Relaxed point defects in MgCdSi2P4 (I-4)

Each is one defect in a periodic cell, named by the atoms that it adds and removes. Nearby atoms may have rearranged, and its site needn't be the most stable one. Unless it was free, the lattice is the bulk crystal's, which may come from another functional.

B in place of one Si atom (BCd6Mg6P24Si11, charge +1), loosely relaxed in r2SCAN:
48
Lattice="-8.5529 2.851 -5.1773 -2.851 8.5529 5.1773 2.851 8.5529 -5.1773" pbc="T T T"
Cd -5.991 8.82 -7.527
P -7.115 6.852 -6.456
P -7.227 12.645 -6.54
P -4.294 10.35 -6.397
Mg -2.876 8.543 -5.272
Si -5.617 5.702 -5.213
Si -5.835 11.535 -5.188
Si -5.584 16.98 -5.168
Mg -8.582 14.237 -5.091
P -6.826 4.254 -3.97
P 1.088 7.195 -3.989
P -1.205 9.95 -3.999
P -4.97 13.378 -3.996
P -6.4 15.075 -3.999
P -4.501 7.178 -3.936
P -6.888 10.01 -3.905
Cd -8.507 5.698 -2.658
Si -5.713 2.864 -2.606
Cd -2.864 5.719 -2.593
Si -5.66 8.593 -2.646
Si -0.061 8.571 -2.643
Cd -8.517 11.421 -2.463
Cd -2.876 17.022 -2.508
Cd -2.642 11.281 -2.41
B -5.698 14.216 -2.306
P -1.406 1.664 -1.271
P -4.31 4.038 -1.27
P -7.012 7.36 -1.345
P -1.412 7.391 -1.283
P -4.309 9.765 -1.253
P -6.98 13.137 -1.281
P -4.412 15.319 -1.314
P -9.947 9.62 -1.181
P -1.396 13.108 -1.234
Si -2.845 2.86 -0.034
Mg -5.656 5.727 0.046
Mg -0.008 5.706 0.006
Si -2.847 8.552 0.011
Mg -11.373 11.386 -0.024
Si -2.946 14.238 -0.014
Mg -5.75 11.394 0.069
P -1.682 4.285 1.264
P -3.988 7.112 1.32
P -7.398 9.922 1.345
P -1.677 9.954 1.332
P -4.027 12.784 1.305
Si -2.809 5.687 2.604
Si -2.852 11.385 2.596

B in place of one Si atom (BCd6Mg6P24Si11, atomic moments summing to 0.5 μB), loosely relaxed in r2SCAN:
48
Lattice="-8.5529 2.851 -5.1773 -2.851 8.5529 5.1773 2.851 8.5529 -5.1773" pbc="T T T"
Cd -5.681 8.541 -7.811
P -7.13 6.858 -6.483
P -7.149 12.607 -6.474
P -4.259 10.278 -6.442
Si -5.626 5.695 -5.257
Mg -2.828 8.521 -5.25
Mg -8.536 8.554 -5.202
Si -5.721 11.47 -5.14
Mg -2.867 14.232 -5.113
Mg -8.532 14.258 -5.12
Si -5.678 17.013 -5.126
P -6.821 4.247 -3.978
P 1.126 7.131 -3.943
P -4.52 7.155 -3.933
P -6.879 9.964 -3.905
P -1.18 9.957 -3.928
P -4.681 13.016 -3.795
P -6.725 15.486 -3.78
Si -5.69 2.854 -2.612
Cd -8.511 5.686 -2.642
Cd -2.857 5.698 -2.612
Si -5.697 8.545 -2.608
Si -0.007 8.552 -2.603
Cd -2.886 11.442 -2.637
Cd -2.895 17.038 -2.553
Cd -8.506 11.425 -2.51
B -5.703 14.24 -2.531
P -6.976 13.185 -1.387
P -4.419 15.301 -1.387
P -1.413 1.657 -1.284
P -4.305 4.034 -1.264
P -7.08 7.345 -1.282
P -1.407 7.372 -1.29
P -4.301 9.736 -1.291
P -1.406 13.074 -1.282
P -9.967 9.663 -1.228
Si -2.923 14.244 -0.063
Si -2.85 2.843 -0.023
Si -2.842 8.553 -0.019
Mg -5.741 11.422 -0.043
Mg 0.004 17.08 -0.013
P -1.669 4.288 1.252
P -4.003 7.108 1.278
P -7.371 9.974 1.275
P -1.672 9.965 1.294
P -4.032 12.779 1.251
Si -2.827 5.691 2.585
Si -2.86 11.383 2.572

B in place of one Si atom (BCd12Mg12P48Si23, charge -1), relaxed in r2SCAN:
96
Lattice="-5.7019 5.7019 -10.3545 -8.5529 -8.5529 -5.1773 -8.5529 8.5529 5.1773" pbc="T T T"
P -12.571 -1.446 -14.253
Cd -14.258 -0.004 -12.921
P -12.818 -3.968 -11.57
P -18.506 1.669 -11.595
P -12.797 1.674 -11.613
Mg -11.399 -5.691 -10.357
Si -8.548 2.853 -10.353
Mg -11.414 5.69 -10.36
Si -14.264 -2.769 -10.284
Mg -17.063 0.024 -10.279
Mg -11.463 -0.024 -10.279
Si -14.259 2.777 -10.28
Si -19.954 2.86 -10.338
Mg -17.11 5.688 -10.347
P -9.741 -4.269 -9.065
P -9.727 1.414 -9.083
P -13.088 4.292 -9.069
P -7.384 4.304 -9.075
P -15.434 7.122 -9.084
P -9.73 7.102 -9.087
P -13.221 -1.268 -8.958
P -15.308 1.27 -8.962
P -18.781 4.287 -9.042
Cd -11.488 -2.786 -7.814
B -14.261 0.003 -7.764
Si -8.562 0.006 -7.767
Cd -17.034 2.785 -7.809
Si -14.26 5.71 -7.767
Si -8.567 5.7 -7.753
Cd -17.121 8.557 -7.756
Cd -11.395 8.565 -7.767
Cd -11.467 2.777 -7.715
Cd -5.7 2.89 -7.718
Si -19.957 5.712 -7.738
P -15.528 -1.045 -6.568
P -12.987 1.047 -6.565
P -9.954 -6.868 -6.458
P -9.971 -1.166 -6.456
P -15.668 4.537 -6.456
P -9.985 4.518 -6.456
P -12.85 6.881 -6.453
P -15.654 10.248 -6.468
P -7.155 1.173 -6.446
P -18.564 6.894 -6.421
P -7.175 6.883 -6.438
Mg -14.279 -2.798 -5.244
Mg -8.572 -2.848 -5.181
Si -17.034 0.003 -5.249
Si -11.486 -0.004 -5.238
Si -5.714 -0.001 -5.172
Mg -14.237 2.803 -5.249
Mg -8.57 2.853 -5.163
Si -17.109 5.704 -5.175
Si -11.407 5.706 -5.175
Mg -14.256 8.566 -5.176
P -10.243 -4.268 -3.898
P -12.586 -1.465 -3.902
P -6.884 -1.449 -3.897
P -10.281 1.425 -3.937
P -4.537 1.447 -3.909
P -15.935 1.465 -3.919
P -12.592 4.244 -3.931
P -6.877 4.26 -3.904
P -10.242 7.148 -3.896
P -15.937 7.153 -3.905
P -12.591 9.983 -3.882
Si -11.411 -2.859 -2.574
Si -5.703 -2.85 -2.58
Cd -14.255 0.014 -2.613
Cd -8.609 -0.03 -2.588
Cd -2.817 -0.002 -2.634
Si -17.108 2.864 -2.6
Si -11.408 2.853 -2.606
Si -5.713 2.853 -2.587
Cd -14.253 5.696 -2.603
Cd -8.49 5.78 -2.553
Si -11.408 8.56 -2.586
P -4.273 -1.671 -1.293
P -12.805 1.686 -1.27
P -7.129 1.661 -1.292
P -15.704 4.028 -1.273
P -9.984 4.035 -1.307
P -4.302 4.021 -1.28
P -12.819 7.385 -1.271
P -9.999 9.725 -1.277
P -10.001 -1.735 -1.224
Mg -17.104 0.002 -0.003
Si -2.859 2.848 -0.008
Si -14.258 2.853 0
Si -8.558 2.855 -0.016
Mg -11.391 5.705 -0.012
P -7.367 4.302 1.247
P -9.674 7.112 1.223
P -13.086 4.305 1.265
Si -8.533 5.71 2.568
P -7.135 6.878 3.899

Sb in place of one Si atom (Cd6Mg6P24SbSi11, charge -1), relaxed in r2SCAN:
48
Lattice="-8.5529 2.851 -5.1773 -2.851 8.5529 5.1773 2.851 8.5529 -5.1773" pbc="T T T"
Mg -5.668 11.369 -10.234
Cd -5.632 8.311 -7.742
Si -2.848 11.338 -7.699
Cd -5.818 14.311 -7.551
P -4.239 10.05 -6.497
P -7.193 12.493 -6.403
P -7.259 6.917 -6.332
Si -5.611 11.335 -5.3
Mg -2.887 8.464 -5.093
Mg -8.577 8.67 -5.093
Si -5.723 17.084 -5.149
Si -5.978 5.684 -4.943
P -4.156 12.781 -4.539
P -6.816 15.526 -3.969
P -1.108 9.897 -3.925
P -6.85 10.103 -3.856
P 1.247 7.043 -3.803
P -4.659 7.147 -3.809
P -7.022 4.242 -3.6
Cd -2.852 11.423 -2.781
Cd -2.816 5.715 -2.672
Si 0.023 8.493 -2.592
Si -5.726 8.663 -2.561
Cd -8.587 11.475 -2.462
Sb -5.453 13.834 -2.548
P -4.13 3.923 -1.366
P -1.452 7.399 -1.287
P -7.11 7.472 -1.272
P -4.289 9.849 -1.285
P -1.431 13.065 -1.332
P -1.328 1.62 -1.236
P -10.026 9.716 -1.243
P -4.157 15.534 -1.171
P -7.408 13.14 -0.962
Mg -5.449 5.816 -0.382
Si -2.78 2.803 -0.001
Si -2.851 8.637 -0.017
Mg -0.02 11.387 -0.047
Mg -5.805 11.472 0.003
Si -2.781 14.258 0.023
P -4.007 7.144 1.217
P -4 12.799 1.238
P -1.676 4.303 1.297
P -7.406 9.973 1.285
P -1.669 10.035 1.301
Si -2.87 5.715 2.573
Cd -5.659 8.59 2.565
Si -2.861 11.421 2.625

Sb in place of one Si atom (Cd6Mg6P24SbSi11, charge -3), loosely relaxed in r2SCAN:
48
Lattice="-8.5529 2.851 -5.1773 -2.851 8.5529 5.1773 2.851 8.5529 -5.1773" pbc="T T T"
Mg -5.682 11.383 -10.292
Cd -5.644 8.322 -7.866
Si -2.852 11.372 -7.753
Cd -5.858 14.362 -7.516
P -4.242 10.048 -6.56
P -7.199 12.507 -6.381
P -7.253 6.964 -6.308
Si -5.556 11.346 -5.315
Mg -2.89 8.393 -5.207
Mg -8.479 14.33 -5.153
Si -5.844 17.211 -5.183
Mg -8.549 8.704 -5.025
Si -5.998 5.733 -4.891
P -4.048 12.713 -4.512
P -1.139 9.87 -3.954
P -6.738 15.625 -3.964
P 1.234 7.065 -3.845
P -4.665 7.196 -3.773
P -6.802 10.166 -3.823
P -7.089 4.276 -3.599
Cd -2.815 5.728 -2.704
Cd -2.813 11.414 -2.714
Si 0.024 8.495 -2.601
Cd -2.949 17.098 -2.63
Si -5.708 8.716 -2.523
Cd -8.517 11.643 -2.483
Sb -5.495 13.45 -2.497
P -4.165 3.981 -1.387
P -10.004 9.839 -1.406
P -1.392 1.619 -1.273
P -1.413 7.377 -1.258
P -7.158 7.567 -1.259
P -1.382 13.061 -1.314
P -4.242 15.341 -1.269
P -4.231 9.835 -1.231
P -7.394 13.141 -0.756
Mg -5.511 5.88 -0.38
Si -2.831 2.82 -0.025
Si -2.807 8.615 0.014
Mg -5.706 11.505 -0.022
Si -2.792 14.241 -0.003
P -4.025 7.165 1.229
P -7.403 10.052 1.205
P -1.71 4.315 1.274
P -1.665 10.113 1.291
P -3.971 12.817 1.278
Si -2.884 5.748 2.556
Si -2.865 11.453 2.659

Sb in place of one Si atom (Cd6Mg6P24SbSi11, charge -2, atomic moments summing to 0.3 μB), loosely relaxed in r2SCAN:
48
Lattice="-8.5529 2.851 -5.1773 -2.851 8.5529 5.1773 2.851 8.5529 -5.1773" pbc="T T T"
Mg -5.676 11.361 -10.251
Cd -5.633 8.301 -7.8
Si -2.849 11.341 -7.724
Cd -5.835 14.331 -7.536
P -4.242 10.04 -6.525
P -7.196 12.495 -6.395
P -7.255 6.934 -6.313
Si -5.585 11.336 -5.312
Mg -8.532 14.282 -5.196
Si -5.791 17.129 -5.16
Mg -2.889 8.43 -5.138
Mg -8.562 8.682 -5.056
Si -5.986 5.695 -4.917
P -4.107 12.75 -4.536
P -6.78 15.556 -3.959
P -1.122 9.881 -3.938
P 1.237 7.041 -3.811
P -4.662 7.16 -3.787
P -6.821 10.129 -3.842
P -7.053 4.247 -3.595
Cd -2.842 11.416 -2.759
Cd -2.808 5.718 -2.679
Si 0.021 8.488 -2.594
Si -5.719 8.682 -2.541
Cd -8.563 11.539 -2.484
Sb -5.442 13.634 -2.496
P -4.141 3.936 -1.38
P -1.432 7.383 -1.266
P -7.134 7.512 -1.262
P -10.014 9.772 -1.32
P -4.263 9.839 -1.261
P -1.414 13.052 -1.331
P -1.353 1.608 -1.248
P -4.193 15.441 -1.203
P -7.407 13.129 -0.879
Mg -5.468 5.841 -0.396
Si -2.799 2.804 -0.011
Si -2.834 8.623 -0.003
Mg -5.761 11.483 -0.007
Si -2.782 14.238 0.015
P -4.017 7.148 1.223
P -7.407 9.997 1.247
P -1.694 4.305 1.288
P -1.671 10.069 1.293
P -3.987 12.799 1.263
Si -2.879 5.725 2.568
Cd -5.722 8.563 2.563
Si -2.861 11.431 2.647

Sb in place of one Si atom (Cd12Mg12P48SbSi23, charge +1), relaxed in r2SCAN:
96
Lattice="-5.7019 5.7019 -10.3545 -8.5529 -8.5529 -5.1773 -8.5529 8.5529 5.1773" pbc="T T T"
P -12.58 -1.449 -14.265
Cd -14.255 0.001 -12.969
P -12.801 -4.066 -11.67
P -18.528 1.692 -11.659
P -12.826 1.692 -11.65
Mg -11.341 0.033 -10.459
Si -8.563 2.845 -10.359
Si -14.252 2.903 -10.411
Mg -5.711 5.694 -10.352
Mg -11.405 5.7 -10.347
P -12.935 -1.522 -9.229
P -15.57 1.514 -9.229
P -9.714 -4.322 -9.089
P -9.727 1.395 -9.086
P -18.799 4.297 -9.107
P -13.089 4.283 -9.081
P -7.394 4.285 -9.087
P -15.423 7.088 -9.081
P -9.725 7.109 -9.077
Sb -14.257 -0.007 -7.767
Si -8.556 -0.005 -7.764
Cd -5.712 2.818 -7.807
Cd -11.351 2.895 -7.806
Si -19.96 5.693 -7.788
Si -14.254 5.689 -7.763
Si -8.548 5.7 -7.777
Cd -17.092 8.547 -7.78
Cd -11.422 8.531 -7.766
Cd -11.353 -2.911 -7.73
Cd -17.156 2.904 -7.733
P -9.966 -1.173 -6.45
P -7.148 1.166 -6.458
P -18.534 6.842 -6.483
P -7.121 6.853 -6.474
P -9.967 -6.876 -6.442
P -15.656 4.523 -6.439
P -9.941 4.539 -6.446
P -12.854 6.856 -6.446
P -15.67 10.218 -6.434
P -15.774 -1.32 -6.303
P -12.742 1.313 -6.313
Mg -8.609 8.506 -5.278
Mg -8.55 -2.856 -5.178
Si -5.7 0.003 -5.184
Mg -8.539 2.852 -5.185
Si -5.699 5.637 -5.233
Si -17.108 5.693 -5.175
Si -11.404 5.694 -5.178
Mg -14.259 8.536 -5.174
Si -11.413 11.394 -5.186
Si -11.348 0.001 -5.131
Mg -14.294 2.904 -5.075
P -10.238 -4.255 -3.908
P -12.565 -1.425 -3.898
P -6.867 -1.444 -3.916
P -15.952 1.42 -3.88
P -4.538 1.445 -3.904
P -10.204 1.462 -3.879
P -12.558 4.273 -3.872
P -6.871 4.265 -3.898
P -15.946 7.14 -3.901
P -10.234 7.145 -3.911
P -12.565 9.938 -3.918
Si -11.402 -2.846 -2.6
Si -5.702 -2.849 -2.601
Cd -14.261 -0.014 -2.566
Cd -8.51 0.019 -2.592
Cd -2.885 0.006 -2.557
Si -17.109 2.842 -2.572
Si -11.405 2.847 -2.57
Si -5.699 2.853 -2.589
Cd -8.614 5.646 -2.617
Cd -14.262 5.714 -2.573
Si -11.401 8.549 -2.588
P -4.316 -1.69 -1.265
P -10.002 -1.646 -1.311
P -12.819 1.676 -1.273
P -7.093 1.694 -1.258
P -15.698 4.016 -1.274
P -4.298 4.017 -1.267
P -12.803 7.385 -1.27
P -9.987 9.716 -1.277
P -10.01 4.002 -1.249
Mg -11.41 0.004 -0.004
Si -14.258 2.847 0.002
Si -8.556 2.839 0.012
Si -2.853 2.848 0.005
Mg -11.419 5.692 0.005
Mg -11.404 11.388 -0.001
Mg -5.669 5.634 0.094
Si -8.614 8.547 0.059
P -13.089 4.284 1.279
P -7.411 4.279 1.302
P -9.768 7.095 1.312
Si -8.573 5.693 2.611
P -7.159 6.862 3.908

Sb in place of one Si atom (Cd12Mg12P48SbSi23, atomic moments summing to 0.5 μB), relaxed in r2SCAN:
96
Lattice="-5.7019 5.7019 -10.3545 -8.5529 -8.5529 -5.1773 -8.5529 8.5529 5.1773" pbc="T T T"
P -12.582 -1.452 -14.258
Cd -14.262 0.001 -12.953
P -12.808 -4.121 -11.718
P -18.532 1.699 -11.676
P -12.845 1.713 -11.653
Mg -11.331 0.036 -10.513
Si -14.291 2.924 -10.42
Si -8.583 2.844 -10.343
Mg -11.418 5.715 -10.327
Mg -5.716 5.698 -10.349
P -12.841 -1.565 -9.34
P -15.57 1.542 -9.26
P -9.718 -4.326 -9.083
P -9.743 1.386 -9.088
P -18.8 4.277 -9.106
P -13.098 4.292 -9.09
P -7.403 4.288 -9.091
P -15.436 7.075 -9.082
P -9.723 7.11 -9.069
Cd -5.722 2.787 -7.85
Sb -14.282 -0.093 -7.792
Si -8.565 -0.01 -7.764
Cd -11.377 2.882 -7.794
Si -19.962 5.674 -7.792
Si -14.262 5.679 -7.76
Si -8.55 5.7 -7.765
Cd -17.093 8.549 -7.791
Cd -11.363 -2.893 -7.747
Cd -17.14 2.872 -7.743
Cd -11.426 8.521 -7.749
P -7.157 1.169 -6.458
P -18.514 6.823 -6.507
P -7.118 6.843 -6.464
P -9.975 -6.858 -6.421
P -9.968 -1.162 -6.436
P -15.653 4.504 -6.429
P -9.953 4.541 -6.445
P -12.86 6.839 -6.436
P -15.692 10.213 -6.415
P -12.752 1.306 -6.323
Si -5.648 5.626 -5.258
Mg -8.589 8.533 -5.278
Mg -8.557 -2.845 -5.172
Si -5.697 0.019 -5.181
Mg -8.531 2.877 -5.179
Si -17.108 5.679 -5.176
Si -11.402 5.693 -5.16
Mg -14.272 8.521 -5.179
Si -11.415 11.389 -5.199
Si -11.362 0.034 -5.136
Mg -14.291 2.858 -5.078
P -10.238 -4.248 -3.903
P -12.561 -1.415 -3.899
P -6.863 -1.433 -3.926
P -15.983 1.405 -3.866
P -10.197 1.483 -3.884
P -4.542 1.464 -3.89
P -12.57 4.267 -3.868
P -6.859 4.288 -3.901
P -15.953 7.131 -3.899
P -10.218 7.149 -3.913
P -12.561 9.915 -3.947
Si -11.398 -2.829 -2.601
Si -5.719 -2.841 -2.598
Cd -14.275 -0.019 -2.578
Cd -8.503 0.048 -2.614
Si -17.113 2.843 -2.567
Si -11.408 2.847 -2.569
Si -5.707 2.877 -2.581
Cd -14.264 5.711 -2.57
Cd -8.602 5.668 -2.577
Si -11.398 8.545 -2.592
Cd -2.935 0.03 -2.491
P -9.997 -1.603 -1.346
P -12.83 1.677 -1.276
P -7.094 1.705 -1.252
P -15.705 4.021 -1.264
P -4.303 4.042 -1.254
P -12.809 7.392 -1.27
P -9.995 9.699 -1.262
P -4.348 -1.696 -1.234
P -10.019 4.003 -1.241
P -7.297 7.175 -0.988
Mg -11.424 -0.004 -0.011
Si -14.265 2.844 0.006
Si -8.568 2.834 0.02
Si -2.864 2.865 0.017
Mg -11.426 5.699 0.016
Mg -11.402 11.383 -0.007
Mg -5.693 5.63 0.145
Si -8.663 8.501 0.112
P -13.102 4.291 1.281
P -7.435 4.255 1.335
P -9.848 7.104 1.397
Si -8.602 5.687 2.624
P -7.174 6.859 3.909

Al in place of one Si atom (AlCd6Mg6P24Si11, charge +1), relaxed in r2SCAN:
48
Lattice="-8.5529 2.851 -5.1773 -2.851 8.5529 5.1773 2.851 8.5529 -5.1773" pbc="T T T"
Si -2.87 11.383 -7.766
Cd -5.863 8.717 -7.448
P -7.254 12.618 -6.55
P -7.119 6.822 -6.419
P -4.246 10.314 -6.349
Si -5.82 11.526 -5.263
Mg -8.53 19.932 -5.169
Si -5.735 5.631 -5.098
Mg -2.862 8.571 -5.142
P -4.941 13.374 -4.23
P -6.432 15.116 -4.217
P -1.166 9.978 -3.958
P -4.536 7.142 -3.934
P 1.208 7.149 -3.858
P -6.874 10.038 -3.946
P -6.933 4.236 -3.833
Si -5.662 8.619 -2.685
Cd -8.594 5.742 -2.609
Cd -2.852 5.706 -2.616
Si -0.044 8.549 -2.642
Cd -2.809 17.089 -2.555
Cd -8.588 11.366 -2.546
Cd -2.678 11.329 -2.438
Al -5.701 14.218 -2.166
P -7.023 7.413 -1.405
P -1.377 1.669 -1.261
P -4.283 4.01 -1.305
P -1.425 7.388 -1.306
P -4.314 9.787 -1.287
P -1.403 13.13 -1.27
P -9.991 9.648 -1.221
P -7.205 12.92 -1.074
P -4.185 15.522 -1.109
Mg -5.638 5.753 -0.088
Si -8.461 8.458 -0.074
Si -2.831 2.862 -0.038
Mg 0 5.725 -0.019
Si -2.852 8.57 -0.032
Mg -0.059 11.384 0.002
Si -2.823 14.27 0.072
Mg -5.736 11.322 0.16
P -1.69 4.322 1.236
P -4.01 7.127 1.257
P -1.684 9.972 1.294
P -3.989 12.792 1.295
P -7.442 9.877 1.354
Si -2.836 5.713 2.566
Si -2.838 11.387 2.601

Al in place of one Si atom (AlCd12Mg12P48Si23, charge -1), relaxed in r2SCAN:
96
Lattice="-5.7019 5.7019 -10.3545 -8.5529 -8.5529 -5.1773 -8.5529 8.5529 5.1773" pbc="T T T"
P -12.574 -1.447 -14.255
Cd -14.255 -0.001 -12.926
P -12.809 -4.07 -11.675
P -18.517 1.692 -11.654
P -12.82 1.695 -11.625
Si -14.21 -2.883 -10.371
Mg -17.092 0.016 -10.381
Mg -11.417 -0.027 -10.374
Si -14.296 2.868 -10.37
Si -8.567 2.834 -10.345
Mg -11.407 5.693 -10.332
Mg -5.706 5.696 -10.347
P -9.719 -4.303 -9.074
P -13.05 -1.463 -9.139
P -9.74 1.393 -9.079
P -15.462 1.451 -9.14
P -18.787 4.287 -9.097
P -13.098 4.292 -9.087
P -7.397 4.287 -9.084
P -15.425 7.095 -9.08
P -9.718 7.102 -9.074
Cd -11.405 -2.842 -7.782
Al -14.257 -0.005 -7.766
Si -8.561 -0.007 -7.762
Cd -17.104 2.834 -7.785
Cd -5.706 2.824 -7.803
Si -19.954 5.682 -7.779
Si -14.259 5.684 -7.76
Si -8.544 5.7 -7.756
Cd -17.101 8.545 -7.771
Cd -11.408 8.541 -7.764
Cd -11.42 2.846 -7.748
P -7.146 1.168 -6.458
P -9.959 4.532 -6.455
P -18.54 6.85 -6.471
P -12.85 6.858 -6.45
P -9.962 -6.867 -6.433
P -15.714 -1.208 -6.389
P -9.957 -1.166 -6.437
P -12.8 1.202 -6.398
P -15.657 4.508 -6.44
P -7.128 6.849 -6.448
P -15.668 10.22 -6.435
Mg -8.56 -2.852 -5.174
Si -11.381 0.046 -5.162
Si -5.697 0.005 -5.179
Mg -14.232 2.832 -5.154
Mg -8.548 2.857 -5.177
Si -17.103 5.686 -5.182
Si -11.399 5.7 -5.171
Mg -14.259 8.532 -5.177
Si -11.406 11.394 -5.186
P -10.236 -4.26 -3.896
P -12.563 -1.432 -3.921
P -6.865 -1.444 -3.911
P -15.953 1.427 -3.9
P -4.533 1.447 -3.894
P -10.2 1.459 -3.87
P -12.564 4.269 -3.878
P -6.866 4.253 -3.909
P -15.944 7.136 -3.9
P -10.217 7.144 -3.912
P -12.568 9.934 -3.922
Si -5.71 -2.853 -2.585
Si -11.404 -2.83 -2.602
Cd -14.256 -0.012 -2.605
Cd -8.519 0.021 -2.588
Cd -2.875 0.006 -2.551
Si -17.107 2.838 -2.588
Si -11.393 2.854 -2.573
Si -5.699 2.863 -2.581
Cd -14.262 5.701 -2.576
Cd -8.542 5.702 -2.567
Si -11.389 8.547 -2.592
P -4.31 -1.693 -1.258
P -9.987 -1.647 -1.32
P -12.813 1.673 -1.276
P -7.087 1.687 -1.252
P -15.706 4.01 -1.267
P -9.997 4.019 -1.258
P -4.295 4.034 -1.264
P -12.806 7.385 -1.274
P -9.998 9.711 -1.264
Mg -11.402 -0.009 -0.011
Si -14.253 2.845 0.001
Si -8.554 2.844 0.007
Si -2.86 2.857 0.008
Mg -11.405 5.7 0.008
Mg -5.727 5.708 0.017
Si -8.578 8.507 0.023
Mg -11.397 11.396 -0.003
P -13.089 4.292 1.278
P -7.399 4.279 1.296
P -9.767 7.108 1.326
Si -8.57 5.694 2.602
P -7.155 6.867 3.907

Al in place of one Si atom (AlCd12Mg12P48Si23, atomic moments summing to 0.5 μB), relaxed in r2SCAN:
96
Lattice="-5.7019 5.7019 -10.3545 -8.5529 -8.5529 -5.1773 -8.5529 8.5529 5.1773" pbc="T T T"
P -12.574 -1.449 -14.257
Cd -14.255 -0.003 -12.939
P -12.81 -4.069 -11.672
P -18.517 1.686 -11.651
P -12.819 1.684 -11.628
Mg -17.095 -0.006 -10.38
Mg -11.404 -0.028 -10.373
Si -14.282 2.867 -10.373
Si -8.568 2.838 -10.348
Mg -11.408 5.695 -10.337
Mg -5.704 5.696 -10.349
P -9.713 -4.311 -9.081
P -13.052 -1.466 -9.13
P -9.737 1.393 -9.079
P -15.478 1.463 -9.143
P -18.787 4.286 -9.092
P -13.095 4.292 -9.086
P -7.393 4.286 -9.089
P -15.423 7.101 -9.082
P -9.719 7.107 -9.074
Cd -11.385 -2.847 -7.791
Al -14.258 -0.009 -7.764
Si -8.554 -0.007 -7.766
Cd -17.104 2.843 -7.777
Cd -11.413 2.849 -7.754
Cd -5.708 2.825 -7.801
Si -19.957 5.682 -7.777
Si -14.261 5.687 -7.766
Si -8.538 5.702 -7.766
Cd -17.103 8.548 -7.773
Cd -11.41 8.535 -7.762
P -7.145 1.167 -6.458
P -9.954 4.533 -6.461
P -18.538 6.85 -6.475
P -12.852 6.855 -6.451
P -7.124 6.851 -6.453
P -9.963 -6.87 -6.437
P -15.731 -1.212 -6.395
P -9.96 -1.163 -6.445
P -12.806 1.213 -6.4
P -15.655 4.514 -6.438
P -15.669 10.219 -6.437
Si -11.408 -5.695 -5.177
Mg -8.558 -2.855 -5.181
Si -11.384 0.041 -5.168
Si -5.699 0.004 -5.18
Mg -8.545 2.856 -5.186
Si -17.103 5.692 -5.179
Si -11.399 5.691 -5.176
Si -5.662 5.663 -5.195
Mg -14.26 8.533 -5.178
Si -11.406 11.39 -5.179
Mg -14.24 2.838 -5.148
P -10.236 -4.257 -3.901
P -12.572 -1.429 -3.924
P -6.868 -1.448 -3.91
P -15.95 1.428 -3.899
P -4.535 1.445 -3.898
P -10.199 1.457 -3.873
P -12.568 4.268 -3.876
P -6.872 4.254 -3.909
P -15.939 7.137 -3.901
P -10.225 7.142 -3.909
P -12.572 9.934 -3.921
Si -5.708 -2.855 -2.587
Si -11.407 -2.837 -2.606
Cd -14.255 -0.006 -2.599
Cd -8.516 0.018 -2.592
Cd -2.88 0.009 -2.552
Si -17.105 2.836 -2.583
Si -11.401 2.848 -2.576
Si -5.698 2.862 -2.593
Cd -14.263 5.702 -2.572
Cd -8.551 5.691 -2.577
Si -11.395 8.549 -2.588
P -4.311 -1.691 -1.26
P -9.99 -1.649 -1.323
P -12.814 1.672 -1.269
P -7.084 1.691 -1.262
P -15.704 4.009 -1.268
P -10 4.016 -1.268
P -4.294 4.035 -1.279
P -12.807 7.384 -1.272
P -9.995 9.714 -1.268
Mg -11.402 -0.009 -0.006
Si -14.254 2.846 0.004
Si -8.554 2.843 -0.004
Mg -11.406 5.701 0.006
Mg -5.718 5.7 0.009
Si -8.585 8.515 0.03
Mg -11.4 11.394 -0.005
P -13.087 4.292 1.276
P -7.397 4.28 1.295
P -9.77 7.109 1.328
Si -8.569 5.697 2.605
P -7.146 6.868 3.903

Rh in place of one Si atom (Cd6Mg6P24RhSi11, charge -1), relaxed in r2SCAN:
48
Lattice="-8.5529 2.851 -5.1773 -2.851 8.5529 5.1773 2.851 8.5529 -5.1773" pbc="T T T"
Mg -5.713 11.421 -10.323
Cd -5.587 8.522 -7.81
Cd -5.721 14.262 -7.69
P -7.114 6.896 -6.499
P -4.227 10.231 -6.435
P -7.166 12.544 -6.425
Si -5.74 5.633 -5.224
Mg -2.82 8.501 -5.237
Si -5.723 11.361 -5.155
Mg -8.487 14.261 -5.111
Mg -2.937 14.255 -5.081
P -4.546 7.107 -3.97
P -6.906 4.268 -3.855
P 1.206 7.132 -3.86
P -6.908 9.897 -3.921
P -1.166 9.941 -3.92
P -4.667 12.862 -3.88
P -6.727 15.605 -3.883
Cd -2.899 11.419 -2.663
Si -5.692 2.876 -2.568
Cd -2.875 5.69 -2.624
Si -5.703 8.512 -2.629
Si -0.005 8.538 -2.582
Cd -8.686 11.274 -2.61
Si -0.02 14.233 -2.562
Rh -5.684 14.245 -2.376
P -7.279 12.955 -1.398
P -4.112 15.549 -1.372
P -7.098 7.397 -1.258
P -1.428 7.359 -1.289
P -4.3 9.706 -1.316
P -1.412 13.028 -1.269
P -1.349 1.755 -1.243
P -4.309 4.07 -1.23
P -10.056 9.683 -1.207
Mg -5.705 11.451 -0.11
Si -2.859 2.871 0.005
Mg -0.02 5.662 -0.036
Si -2.868 8.546 -0.033
Si -8.526 8.571 0.041
Si -2.805 14.307 -0.032
P -4.018 12.841 1.208
P -1.688 4.289 1.301
P -4.015 7.108 1.28
P -1.708 9.997 1.251
P -7.352 10.068 1.269
Si -2.846 11.45 2.549
Cd -5.591 8.697 2.58
